Relaxed structures from a DFT study of Co(acac)2 adsorbed on Al/Co-terminated CoAl(110) precovered with 5.0 CH3 per nm²

They can include metastable forms and reference structures, such as a clean host or a free molecule. Learned potentials proposed many of the starting structures, and made any amorphous part.

A slab (Al56C8Co56H24), relaxed in rev-vdW-DF2 with the first 56 atoms held:
144
Lattice="13.9062 0 0 -4.6354 11.472 0 0 0 22.5" pbc="T T F"
Al 0 0 6
Al 6.953 0 6
Co 4.635 0.819 6
Co 11.589 0.819 6
Al 2.318 1.639 6
Al 9.271 1.639 6
Co 0 2.458 6
Co 6.953 2.458 6
Al 4.635 3.278 6
Al 11.589 3.278 6
Co 2.318 4.097 6
Co 9.271 4.097 6
Al 0 4.917 6
Al 6.953 4.917 6
Co -2.318 5.736 6
Co 4.635 5.736 6
Al 2.318 6.555 6
Al 9.271 6.555 6
Co 0 7.375 6
Co 6.953 7.375 6
Al -2.318 8.194 6
Al 4.635 8.194 6
Co 2.318 9.014 6
Co 9.271 9.014 6
Al 0 9.833 6
Al 6.953 9.833 6
Co -2.318 10.653 6
Co 4.635 10.653 6
Al 3.477 0 8.007
Al 10.43 0 8.007
Co 1.159 0.819 8.007
Co 8.112 0.819 8.007
Al 5.794 1.639 8.007
Al 12.747 1.639 8.007
Co 3.477 2.458 8.007
Co 10.43 2.458 8.007
Al 1.159 3.278 8.007
Al 8.112 3.278 8.007
Co -1.159 4.097 8.007
Co 5.794 4.097 8.007
Al 3.477 4.917 8.007
Al 10.43 4.917 8.007
Co 1.159 5.736 8.007
Co 8.112 5.736 8.007
Al -1.159 6.555 8.007
Al 5.794 6.555 8.007
Co 3.477 7.375 8.007
Co 10.43 7.375 8.007
Al 1.159 8.194 8.007
Al 8.112 8.194 8.007
Co -1.159 9.014 8.007
Co 5.794 9.014 8.007
Al -3.477 9.833 8.007
Al 3.477 9.833 8.007
Co 1.159 10.653 8.007
Co 8.112 10.653 8.007
Co 4.639 0.814 9.996
Co 11.575 0.824 10.001
Al 9.271 1.639 10.046
Co -0.004 2.463 9.996
Co 6.967 2.454 10.001
Al 4.647 3.282 10.041
Al 11.587 3.283 9.992
Co 2.325 4.082 10.008
Co 9.271 4.095 10
Al 0.008 4.91 10.043
Al 6.961 4.919 9.994
Co -2.316 5.74 9.994
Co 4.64 5.742 9.997
Al 2.317 6.551 10.001
Al 9.272 6.553 10.044
Co 0 7.375 9.999
Co 6.953 7.375 10.001
Al -2.317 8.198 10.001
Al 4.634 8.197 10.044
Co 2.316 9.009 9.994
Co 9.266 9.007 9.997
Al -0.008 9.839 10.043
Al 6.945 9.831 9.994
Co -2.325 10.668 10.008
Co 4.636 10.655 10
Al 2.32 11.467 9.992
Al 9.259 11.468 10.041
Al 2.318 1.639 10.056
Co 7.991 0.775 12.004
Al 12.806 1.558 12.032
Al 5.736 1.719 12.031
Co 10.551 2.503 12.004
Co -1.218 4.016 11.985
Co 5.884 4.212 11.99
Al 3.546 4.869 12.035
Al 10.388 4.973 12.024
Co 8.017 5.675 12.008
Co 1.258 5.764 12.016
Al -1.109 6.485 12.017
Co 3.385 7.309 12.01
Co 10.522 7.44 12.01
Al 1.109 8.264 12.017
Co -1.257 8.986 12.016
Co 5.89 9.075 12.008
Al 3.519 9.777 12.024
Al -3.545 9.88 12.034
Co 8.022 10.537 11.99
Co 1.218 10.733 11.984
Al 10.377 0.08 12.053
Co 1.151 0.806 12.054
Co 3.483 2.471 12.054
Al 8.165 3.197 12.053
Al 1.135 3.295 12.068
Al 5.734 6.659 12.054
Al 8.173 8.09 12.054
Al -1.135 11.455 12.069
C 11.274 3.771 13.627
C 7.295 4.443 13.642
C 1.952 7.051 13.63
C -1.952 7.699 13.63
C 6.612 10.306 13.642
C 2.632 10.978 13.627
H -1.547 3.836 13.929
H 1.546 10.913 13.928
H 7.627 0.495 14.012
C 0.635 1.273 13.996
C 3.993 1.992 13.995
H 10.914 2.783 14.012
H 6.215 4.374 13.954
H 7.657 5.43 14.026
H 1.55 6.049 13.958
H 3.014 7.083 13.991
H -3.014 7.667 13.992
H -1.55 8.701 13.958
H 6.249 9.319 14.025
H 7.692 10.375 13.954
H 7.824 3.67 14.236
H 10.746 4.545 14.224
H -1.403 6.946 14.232
H 1.404 7.804 14.232
H 3.16 10.205 14.224
H 6.082 11.08 14.236
H -0.419 1.322 14.338
H 5.047 1.957 14.34
H 3.519 1.082 14.403
H 1.122 2.174 14.409
H 1.067 0.4 14.514
H 3.545 2.856 14.514

A slab (Al56C8Co56H24), relaxed in rev-vdW-DF2 with the first 56 atoms held:
144
Lattice="13.9062 0 0 -4.6354 11.472 0 0 0 22.5" pbc="T T F"
Al 0 0 6
Al 6.953 0 6
Co 4.635 0.819 6
Co 11.589 0.819 6
Al 2.318 1.639 6
Al 9.271 1.639 6
Co 0 2.458 6
Co 6.953 2.458 6
Al 4.635 3.278 6
Al 11.589 3.278 6
Co 2.318 4.097 6
Co 9.271 4.097 6
Al 0 4.917 6
Al 6.953 4.917 6
Co -2.318 5.736 6
Co 4.635 5.736 6
Al 2.318 6.555 6
Al 9.271 6.555 6
Co 0 7.375 6
Co 6.953 7.375 6
Al -2.318 8.194 6
Al 4.635 8.194 6
Co 2.318 9.014 6
Co 9.271 9.014 6
Al 0 9.833 6
Al 6.953 9.833 6
Co -2.318 10.653 6
Co 4.635 10.653 6
Al 3.477 0 8.007
Al 10.43 0 8.007
Co 1.159 0.819 8.007
Co 8.112 0.819 8.007
Al 5.794 1.639 8.007
Al 12.747 1.639 8.007
Co 3.477 2.458 8.007
Co 10.43 2.458 8.007
Al 1.159 3.278 8.007
Al 8.112 3.278 8.007
Co -1.159 4.097 8.007
Co 5.794 4.097 8.007
Al 3.477 4.917 8.007
Al 10.43 4.917 8.007
Co 1.159 5.736 8.007
Co 8.112 5.736 8.007
Al -1.159 6.555 8.007
Al 5.794 6.555 8.007
Co 3.477 7.375 8.007
Co 10.43 7.375 8.007
Al 1.159 8.194 8.007
Al 8.112 8.194 8.007
Co -1.159 9.014 8.007
Co 5.794 9.014 8.007
Al -3.477 9.833 8.007
Al 3.477 9.833 8.007
Co 1.159 10.653 8.007
Co 8.112 10.653 8.007
Co 4.639 0.815 9.996
Co 11.575 0.824 10.001
Al 9.271 1.639 10.046
Co -0.003 2.463 9.996
Co 6.966 2.454 10.001
Al 4.647 3.282 10.041
Al 11.587 3.283 9.992
Co 2.325 4.082 10.008
Co 9.271 4.095 10
Al 0.008 4.91 10.044
Al 6.962 4.919 9.994
Co -2.316 5.74 9.994
Co 4.641 5.743 9.997
Al 2.317 6.551 10.001
Al 9.272 6.553 10.044
Co 0 7.375 9.999
Co 6.953 7.375 10.001
Al -2.317 8.198 10.001
Al 4.634 8.197 10.044
Co 2.316 9.01 9.994
Co 9.266 9.007 9.997
Al -0.008 9.839 10.043
Al 6.945 9.831 9.994
Co -2.325 10.668 10.007
Co 4.636 10.655 10
Al 2.32 11.467 9.992
Al 9.259 11.468 10.041
Al 2.318 1.639 10.057
Co 7.99 0.775 12.004
Al 12.807 1.559 12.033
Al 5.735 1.719 12.034
Co 10.551 2.503 12.004
Co -1.217 4.016 11.984
Co 5.884 4.213 11.989
Al 3.545 4.87 12.034
Al 10.388 4.973 12.024
Co 8.017 5.675 12.008
Co 1.258 5.764 12.016
Al -1.109 6.485 12.017
Co 3.385 7.31 12.01
Co 10.521 7.44 12.01
Al 1.109 8.264 12.017
Co -1.258 8.985 12.016
Co 5.89 9.075 12.008
Al 3.518 9.777 12.024
Al -3.545 9.88 12.034
Co 8.022 10.537 11.99
Co 1.218 10.733 11.984
Al 10.377 0.08 12.053
Co 1.152 0.806 12.055
Co 3.486 2.474 12.055
Al 8.165 3.198 12.053
Al 1.136 3.295 12.068
Al 5.734 6.66 12.054
Al 8.173 8.091 12.054
Al -1.136 11.454 12.067
C 11.274 3.771 13.627
C 7.295 4.444 13.641
C 1.952 7.051 13.63
C -1.952 7.699 13.63
C 6.611 10.307 13.642
C 2.633 10.978 13.627
H -1.548 3.835 13.93
H 1.548 10.915 13.931
H 7.63 0.495 14.009
C 0.638 1.273 13.998
C 4.01 2.014 13.997
H 10.912 2.782 14.01
H 6.215 4.375 13.954
H 7.658 5.431 14.025
H 1.551 6.049 13.959
H 3.015 7.083 13.991
H -3.015 7.665 13.99
H -1.551 8.7 13.96
H 6.249 9.32 14.026
H 7.691 10.377 13.954
H 7.824 3.67 14.235
H 10.745 4.544 14.224
H -1.404 6.945 14.232
H 1.404 7.804 14.232
H 3.162 10.206 14.224
H 6.082 11.081 14.236
H -0.416 1.337 14.338
H 5.065 1.941 14.334
H 3.506 1.124 14.413
H 1.137 2.167 14.411
H 1.056 0.393 14.516
H 3.603 2.898 14.515

A slab (Al56C8Co56H24), relaxed in rev-vdW-DF2 with the first 56 atoms held:
144
Lattice="13.9062 0 0 -4.6354 11.472 0 0 0 22.5" pbc="T T F"
Al 0 0 6
Al 6.953 0 6
Co 4.635 0.819 6
Co 11.589 0.819 6
Al 2.318 1.639 6
Al 9.271 1.639 6
Co 0 2.458 6
Co 6.953 2.458 6
Al 4.635 3.278 6
Al 11.589 3.278 6
Co 2.318 4.097 6
Co 9.271 4.097 6
Al 0 4.917 6
Al 6.953 4.917 6
Co -2.318 5.736 6
Co 4.635 5.736 6
Al 2.318 6.555 6
Al 9.271 6.555 6
Co 0 7.375 6
Co 6.953 7.375 6
Al -2.318 8.194 6
Al 4.635 8.194 6
Co 2.318 9.014 6
Co 9.271 9.014 6
Al 0 9.833 6
Al 6.953 9.833 6
Co -2.318 10.653 6
Co 4.635 10.653 6
Al 3.477 0 8.007
Al 10.43 0 8.007
Co 1.159 0.819 8.007
Co 8.112 0.819 8.007
Al 5.794 1.639 8.007
Al 12.747 1.639 8.007
Co 3.477 2.458 8.007
Co 10.43 2.458 8.007
Al 1.159 3.278 8.007
Al 8.112 3.278 8.007
Co -1.159 4.097 8.007
Co 5.794 4.097 8.007
Al 3.477 4.917 8.007
Al 10.43 4.917 8.007
Co 1.159 5.736 8.007
Co 8.112 5.736 8.007
Al -1.159 6.555 8.007
Al 5.794 6.555 8.007
Co 3.477 7.375 8.007
Co 10.43 7.375 8.007
Al 1.159 8.194 8.007
Al 8.112 8.194 8.007
Co -1.159 9.014 8.007
Co 5.794 9.014 8.007
Al -3.477 9.833 8.007
Al 3.477 9.833 8.007
Co 1.159 10.653 8.007
Co 8.112 10.653 8.007
Co 4.638 0.812 10
Co 11.579 0.822 10.002
Al 9.274 1.637 10.048
Co -0.003 2.46 9.996
Co 6.959 2.455 9.997
Al 4.647 3.28 10.043
Al 11.589 3.281 9.991
Co 2.329 4.081 10.004
Co 9.274 4.104 10.002
Al 0.009 4.909 10.042
Al 6.962 4.92 9.995
Co -2.314 5.739 9.995
Co 4.641 5.75 9.997
Al 9.274 6.55 10.044
Al 2.319 6.551 9.998
Co 0 7.373 9.998
Co 6.942 7.372 10.004
Al -2.315 8.195 10.001
Al 4.635 8.194 10.041
Co 2.315 9.011 9.998
Co 9.268 9.002 9.992
Al -0.007 9.839 10.046
Al 6.944 9.826 9.991
Co -2.322 10.666 10.01
Co 4.638 10.655 10.001
Al 2.319 11.466 9.995
Al 9.26 11.463 10.037
Al 2.317 1.636 10.056
Co 8 0.743 12.012
Co 1.14 0.79 12.047
Al 12.82 1.546 12.047
Al 5.742 1.716 12.036
Co 10.579 2.48 12.007
Al 8.197 3.162 12.037
Co -1.221 4.008 11.98
Co 5.938 4.152 11.991
Al 3.558 4.857 12.022
Co 8.067 5.616 12.014
Co 1.265 5.768 12.008
Al -1.104 6.478 12.02
Co 3.41 7.296 12.005
Co 10.527 7.434 12.012
Al 8.177 8.077 12.032
Al 1.111 8.252 12.013
Co -1.253 8.985 12.018
Co 5.896 9.034 12.007
Al 3.533 9.765 12.017
Al -3.544 9.871 12.028
Co 8.02 10.522 11.979
Co 1.215 10.731 11.997
Al 10.395 0.066 12.053
Co 3.465 2.46 12.065
Al 1.134 3.303 12.053
Al 10.399 4.963 12.05
Al 5.75 6.613 12.078
Al -1.136 11.458 12.08
C 11.311 3.757 13.641
C 6.642 5.346 13.643
C 1.967 7.049 13.621
C -1.951 7.701 13.629
C 6.617 10.284 13.631
C 2.636 10.965 13.632
H 7.738 5.444 13.917
H 3.062 7.129 13.905
H -1.531 8.704 13.939
H 6.177 9.281 13.918
H 1.527 10.843 13.865
C 0.512 1.234 13.97
C 3.855 1.975 14.025
H 10.899 2.767 13.981
H 12.375 3.784 13.991
H 1.627 6.059 14.019
H -3.003 7.684 14.013
H 7.657 10.279 14.036
H 7.565 0.452 14.113
H 6.312 4.372 14.07
H 10.768 4.524 14.233
H 6.122 6.129 14.234
H -1.397 6.95 14.229
H 1.443 7.816 14.228
H 3.145 10.166 14.212
H 6.063 11.037 14.229
H 13.358 1.338 14.292
H 3.414 1.039 14.412
H 4.896 2 14.398
H 1.031 2.105 14.405
H 0.869 0.331 14.493
H 3.332 2.806 14.528

A slab (Al56C8Co56H24), relaxed in rev-vdW-DF2 with the first 56 atoms held:
144
Lattice="13.9062 0 0 -4.6354 11.472 0 0 0 22.5" pbc="T T F"
Al 0 0 6
Al 6.953 0 6
Co 4.635 0.819 6
Co 11.589 0.819 6
Al 2.318 1.639 6
Al 9.271 1.639 6
Co 0 2.458 6
Co 6.953 2.458 6
Al 4.635 3.278 6
Al 11.589 3.278 6
Co 2.318 4.097 6
Co 9.271 4.097 6
Al 0 4.917 6
Al 6.953 4.917 6
Co -2.318 5.736 6
Co 4.635 5.736 6
Al 2.318 6.555 6
Al 9.271 6.555 6
Co 0 7.375 6
Co 6.953 7.375 6
Al -2.318 8.194 6
Al 4.635 8.194 6
Co 2.318 9.014 6
Co 9.271 9.014 6
Al 0 9.833 6
Al 6.953 9.833 6
Co -2.318 10.653 6
Co 4.635 10.653 6
Al 3.477 0 8.007
Al 10.43 0 8.007
Co 1.159 0.819 8.007
Co 8.112 0.819 8.007
Al 5.794 1.639 8.007
Al 12.747 1.639 8.007
Co 3.477 2.458 8.007
Co 10.43 2.458 8.007
Al 1.159 3.278 8.007
Al 8.112 3.278 8.007
Co -1.159 4.097 8.007
Co 5.794 4.097 8.007
Al 3.477 4.917 8.007
Al 10.43 4.917 8.007
Co 1.159 5.736 8.007
Co 8.112 5.736 8.007
Al -1.159 6.555 8.007
Al 5.794 6.555 8.007
Co 3.477 7.375 8.007
Co 10.43 7.375 8.007
Al 1.159 8.194 8.007
Al 8.112 8.194 8.007
Co -1.159 9.014 8.007
Co 5.794 9.014 8.007
Al -3.477 9.833 8.007
Al 3.477 9.833 8.007
Co 1.159 10.653 8.007
Co 8.112 10.653 8.007
Al 0.008 0.01 9.992
Co 4.642 0.816 9.997
Co 11.591 0.826 9.997
Al 2.322 1.644 10.044
Al 9.268 1.637 10.002
Co 0.012 2.46 10.008
Co 6.96 2.455 9.998
Al 4.642 3.274 9.992
Al 11.585 3.281 10.05
Co 2.321 4.087 10.007
Co 9.256 4.103 10.001
Al -0.01 4.911 9.993
Al 6.95 4.925 10.043
Co 4.637 5.728 9.995
Co 11.581 5.74 9.999
Al 2.305 6.545 10.037
Al 9.262 6.559 9.995
Co -0.013 7.377 9.992
Co 6.947 7.395 9.995
Al -2.322 8.199 10.039
Co 2.328 9.004 10.01
Co 9.27 9.019 9.988
Al 0.004 9.837 10
Al 6.959 9.843 10.042
Co 4.637 10.643 10.002
Co -2.316 10.657 9.999
Al 4.629 8.188 10.06
Al 2.327 11.461 10.051
Al 3.431 0.087 12.021
Co 1.064 0.804 12.009
Co 8.213 0.845 12.011
Al 5.844 1.583 12.017
Al 12.689 1.739 12.041
Co 10.341 2.36 12.018
Co 3.556 2.562 12.001
Al 8.07 3.348 12.049
Co 5.705 4.066 11.984
Co -1.095 4.202 12.019
Al 10.478 4.832 12.036
Co 0.999 5.703 11.975
Co 8.203 5.782 12.013
Al 5.807 6.528 12.022
Al -1.249 6.665 12.049
Co 10.325 7.3 11.998
Co 3.423 7.351 12.046
Al 1.167 8.128 12.026
Al 8.081 8.272 12.032
Co -1.073 9.092 12.008
Al -3.436 9.768 12.014
Co 1.096 10.578 12.018
Co 8.224 10.75 11.984
Al 5.861 11.394 12.032
Al 1.212 3.227 12.084
Al 3.419 5.001 12.056
Co 5.801 8.997 12.08
Al 3.465 9.85 12.085
C 8.9 2.087 13.646
C 5 2.812 13.621
C 0.33 4.498 13.65
C 8.94 7.055 13.635
C -0.348 10.352 13.634
C -4.294 10.988 13.617
H 0.824 0.518 13.871
H 8.483 1.083 13.948
H 5.4 3.815 13.943
H 8.449 6.06 13.89
C 3.59 6.499 13.939
H 9.945 2.112 14.044
H 3.935 2.78 13.98
H -0.74 4.433 13.99
H 0.702 5.49 14.008
H -0.731 9.364 14.004
H 0.732 10.399 13.957
H 9.955 7.002 14.087
C 5.845 9.009 14.121
H 8.599 11.03 14.074
H 5.547 2.058 14.224
H 8.338 2.841 14.236
H 0.874 3.734 14.245
H 3.332 5.457 14.241
H 8.382 7.81 14.224
H -3.725 10.237 14.205
H -0.873 11.124 14.234
H 4.577 6.683 14.391
H 2.848 7.117 14.469
H 6.237 8.063 14.534
H 4.832 9.13 14.537
H 6.471 9.818 14.528

A slab (Al56C18Co57H38O4, net moment 0.2 μB), relaxed in rev-vdW-DF2 with the first 56 atoms held:
173
Lattice="13.9062 0 0 -4.6354 11.472 0 0 0 25" pbc="T T F"
Al 0 0 6
Al 6.953 0 6
Co 4.635 0.819 6
Co 11.589 0.819 6
Al 2.318 1.639 6
Al 9.271 1.639 6
Co 0 2.458 6
Co 6.953 2.458 6
Al 4.635 3.278 6
Al 11.589 3.278 6
Co 2.318 4.097 6
Co 9.271 4.097 6
Al 0 4.917 6
Al 6.953 4.917 6
Co -2.318 5.736 6
Co 4.635 5.736 6
Al 2.318 6.555 6
Al 9.271 6.555 6
Co 0 7.375 6
Co 6.953 7.375 6
Al -2.318 8.194 6
Al 4.635 8.194 6
Co 2.318 9.014 6
Co 9.271 9.014 6
Al 0 9.833 6
Al 6.953 9.833 6
Co -2.318 10.653 6
Co 4.635 10.653 6
Al 3.477 0 8.007
Al 10.43 0 8.007
Co 1.159 0.819 8.007
Co 8.112 0.819 8.007
Al 5.794 1.639 8.007
Al 12.747 1.639 8.007
Co 3.477 2.458 8.007
Co 10.43 2.458 8.007
Al 1.159 3.278 8.007
Al 8.112 3.278 8.007
Co -1.159 4.097 8.007
Co 5.794 4.097 8.007
Al 3.477 4.917 8.007
Al 10.43 4.917 8.007
Co 1.159 5.736 8.007
Co 8.112 5.736 8.007
Al -1.159 6.555 8.007
Al 5.794 6.555 8.007
Co 3.477 7.375 8.007
Co 10.43 7.375 8.007
Al 1.159 8.194 8.007
Al 8.112 8.194 8.007
Co -1.159 9.014 8.007
Co 5.794 9.014 8.007
Al -3.477 9.833 8.007
Al 3.477 9.833 8.007
Co 1.159 10.653 8.007
Co 8.112 10.653 8.007
Al 6.965 0 10.034
Co 4.63 0.788 10.014
Co 11.601 0.819 9.991
Al 2.344 1.652 10.041
Al 9.282 1.662 10.028
Co 0.017 2.451 10.009
Co 6.948 2.469 9.991
Al 4.616 3.262 10.001
Al 11.596 3.272 9.985
Co 2.304 4.092 10.028
Co 9.254 4.105 10.002
Al -0.009 4.898 10.021
Al 6.933 4.912 10.02
Co 4.627 5.741 10.001
Co 11.588 5.729 9.982
Al 2.324 6.561 10.014
Al 9.263 6.551 10.038
Co -0.001 7.369 9.973
Co 6.937 7.379 9.988
Al -2.321 8.194 10.007
Al 4.64 8.205 10.049
Co 2.336 9.002 9.988
Co 9.284 9.005 9.993
Al 0.007 9.831 10.026
Al 6.954 9.838 9.993
Co -2.305 10.667 10.02
Co 4.629 10.68 10.008
Al -4.63 11.458 10.027
Co 1.134 5.759 11.922
Co -1.161 8.983 11.913
Al 10.442 0.059 12.026
Co 1.224 0.88 11.959
Co 8.193 0.864 12.013
Al 5.828 1.567 11.99
Al 12.815 1.564 12.042
Co 10.546 2.537 11.98
Co 5.748 3.997 11.954
Co -1.258 4.085 11.967
Al 3.449 4.94 12.026
Al 10.367 4.994 12.017
Co 8.023 5.667 12.02
Al -1.182 6.53 12.031
Co 10.451 7.403 12.036
Al 8.151 8.118 11.984
Al 1.173 8.198 12.023
Co 5.888 9.056 11.988
Co 1.193 10.637 12.012
Co 8.051 10.563 11.999
Co 3.53 2.436 12.109
Al 8.114 3.236 12.082
Al 5.804 6.57 12.055
Co 3.5 7.367 12.067
Al 3.475 9.83 12.055
Al -3.499 9.866 12.059
Al 1.132 3.313 12.256
Al -1.134 11.43 12.335
C 11.92 2.836 13.593
C 4.445 3.748 13.596
C 6.666 10.275 13.628
H 5.579 3.961 13.72
H -1.497 3.856 13.781
C 8.029 1.649 13.938
C 7.383 6.14 13.944
H 6.162 9.279 13.861
C 1.815 10.208 13.935
C 10.766 6.782 13.977
H 10.934 2.902 14.102
H 0.83 5.848 14.144
C 3.576 7.375 14.114
H 7.682 10.2 14.075
Co 2.071 1.514 14.177
H 12.535 2.128 14.192
H 4.299 2.842 14.206
O 1.322 3.273 14.219
H 3.938 4.555 14.17
H -0.843 8.834 14.226
H 6.117 11.03 14.23
H 8.211 2.7 14.263
H 10.27 5.852 14.321
H 6.339 6.36 14.261
H 2.863 10.358 14.267
O -1.683 11.318 14.263
H 7.051 1.392 14.381
H -2.111 6.736 14.371
H 7.98 6.962 14.378
H 1.516 9.24 14.364
H 1.24 10.997 14.446
H 8.807 1.077 14.47
H 7.642 5.216 14.487
H 4.144 6.527 14.538
H 10.262 7.612 14.502
H 4.056 8.285 14.506
H 2.569 7.317 14.553
H -0.478 5.138 15.1
C 0.601 5.357 15.121
C -2.059 10.364 15.094
C 1.394 4.099 15.247
C -1.098 9.235 15.235
O 0.566 1.062 15.304
H -0.159 9.604 15.674
C -3.244 10.365 15.812
O 3.173 1.81 15.859
H 0.818 6.055 15.939
H -1.506 8.431 15.857
C -4.201 11.409 15.873
H 12.302 0.407 16.361
C 2.152 3.885 16.386
H -3.44 9.481 16.419
C 3.031 2.797 16.633
H 8.123 10.175 16.704
C 8.468 11.218 16.716
H 2.108 4.669 17.142
H 4.892 3.242 17.584
H 13.328 0.016 17.761
C 3.906 2.833 17.862
H 4.063 1.813 18.235
H 3.486 3.466 18.653

A slab (Al56C18Co57H38O4, net moment 0.9 μB), relaxed in rev-vdW-DF2 with the first 56 atoms held:
173
Lattice="13.9062 0 0 -4.6354 11.472 0 0 0 25" pbc="T T F"
Al 0 0 6
Al 6.953 0 6
Co 4.635 0.819 6
Co 11.589 0.819 6
Al 2.318 1.639 6
Al 9.271 1.639 6
Co 0 2.458 6
Co 6.953 2.458 6
Al 4.635 3.278 6
Al 11.589 3.278 6
Co 2.318 4.097 6
Co 9.271 4.097 6
Al 0 4.917 6
Al 6.953 4.917 6
Co -2.318 5.736 6
Co 4.635 5.736 6
Al 2.318 6.555 6
Al 9.271 6.555 6
Co 0 7.375 6
Co 6.953 7.375 6
Al -2.318 8.194 6
Al 4.635 8.194 6
Co 2.318 9.014 6
Co 9.271 9.014 6
Al 0 9.833 6
Al 6.953 9.833 6
Co -2.318 10.653 6
Co 4.635 10.653 6
Al 3.477 0 8.007
Al 10.43 0 8.007
Co 1.159 0.819 8.007
Co 8.112 0.819 8.007
Al 5.794 1.639 8.007
Al 12.747 1.639 8.007
Co 3.477 2.458 8.007
Co 10.43 2.458 8.007
Al 1.159 3.278 8.007
Al 8.112 3.278 8.007
Co -1.159 4.097 8.007
Co 5.794 4.097 8.007
Al 3.477 4.917 8.007
Al 10.43 4.917 8.007
Co 1.159 5.736 8.007
Co 8.112 5.736 8.007
Al -1.159 6.555 8.007
Al 5.794 6.555 8.007
Co 3.477 7.375 8.007
Co 10.43 7.375 8.007
Al 1.159 8.194 8.007
Al 8.112 8.194 8.007
Co -1.159 9.014 8.007
Co 5.794 9.014 8.007
Al -3.477 9.833 8.007
Al 3.477 9.833 8.007
Co 1.159 10.653 8.007
Co 8.112 10.653 8.007
Al 0.009 0.009 9.99
Co 4.638 0.823 9.998
Co 11.591 0.831 9.994
Al 2.319 1.641 10.042
Al 9.268 1.637 10.002
Co 0.011 2.46 10.008
Co 6.953 2.459 9.998
Al 4.633 3.282 9.998
Al 11.587 3.282 10.043
Co 2.312 4.084 9.998
Co 9.267 4.094 9.994
Al -0.008 4.914 9.996
Al 6.941 4.923 10.037
Co 11.587 5.728 10.001
Co 4.622 5.752 10.003
Al 2.306 6.554 10.045
Al 9.271 6.551 9.986
Co -0.006 7.379 9.998
Co 6.955 7.374 9.996
Al -2.321 8.195 10.046
Co 2.316 9.021 10.001
Co 9.279 9.01 9.999
Al -0.001 9.839 9.996
Al 6.963 9.842 10.037
Co 4.639 10.64 10.013
Co -2.321 10.651 10.002
Al 2.324 11.466 10.047
Al 4.637 8.198 10.059
Al 3.423 0.073 12.016
Co 1.059 0.801 12.007
Co 8.203 0.848 12.02
Al 5.84 1.583 12.013
Al 12.682 1.757 12.043
Co 10.334 2.401 12.01
Co 3.543 2.541 12.006
Al 8.055 3.36 12.019
Co 5.686 4.067 12.006
Co -1.113 4.218 12.014
Al 10.464 4.867 12.044
Al 3.393 4.978 12.025
Co 1.014 5.685 11.993
Co 8.164 5.824 11.97
Al 5.814 6.53 12.049
Al -1.247 6.67 12.041
Co 10.279 7.351 12
Al 1.208 8.12 12.036
Al 8.04 8.285 12.049
Co -1.053 9.087 12.013
Al -3.446 9.762 12.045
Co 1.101 10.575 11.998
Co 8.204 10.784 11.975
Al 5.861 11.438 12.033
Al 1.204 3.222 12.088
Co 3.488 7.375 12.074
Co 5.82 9.048 12.051
Al 3.455 9.849 12.085
C 8.896 2.157 13.608
C 4.991 2.787 13.622
C 0.307 4.491 13.627
C 9.547 6.06 13.596
C -0.328 10.358 13.63
C -4.305 11.005 13.611
H 0.793 0.537 13.873
H 8.466 1.154 13.912
H 3.898 2.71 13.913
H -0.786 4.39 13.917
H 8.469 6.013 13.92
H 0.774 10.447 13.894
H 9.944 2.166 14.006
H 5.335 3.777 14.015
H 9.936 7.043 13.973
C 6.502 8.602 13.962
H 8.575 11.041 14.044
H 0.626 5.46 14.075
C 3.138 7.813 14.051
H -0.661 9.389 14.065
H 5.518 2.021 14.229
H 8.357 2.9 14.234
H 0.815 3.714 14.235
H 10.076 5.287 14.195
H -3.746 10.255 14.213
H -0.84 11.15 14.218
H 7.561 8.437 14.266
H 2.097 7.795 14.424
H 5.944 7.763 14.412
H 3.592 8.743 14.439
H 3.653 6.972 14.546
H 6.211 9.528 14.482
H -0.499 7.596 15.475
H 4.817 11.348 15.586
H 1.426 1.878 15.713
H 7.476 5.792 16.215
O -0.835 3.023 16.434
O -1.569 5.399 16.409
C -1.03 7.689 16.436
C 12.356 0.758 16.525
C 10.983 1.038 16.539
C -0.575 1.763 16.495
O 10.486 2.227 16.537
Co 11.412 3.814 16.498
C -2.048 6.587 16.548
H -1.487 8.685 16.502
H 1.067 0.345 16.569
C 0.892 1.428 16.565
H 8.041 11.19 16.564
C 5.333 11.399 16.56
O 9.765 4.61 16.707
C 9.525 5.871 16.835
C 10.506 6.869 16.779
H 5.794 10.423 16.759
H 10.2 7.909 16.891
C 8.076 6.22 17.033
H 7.913 7.305 17.067
H -0.276 7.582 17.231
H 9.202 0.138 17.319
H 1.319 1.867 17.48
H 7.71 5.77 17.969
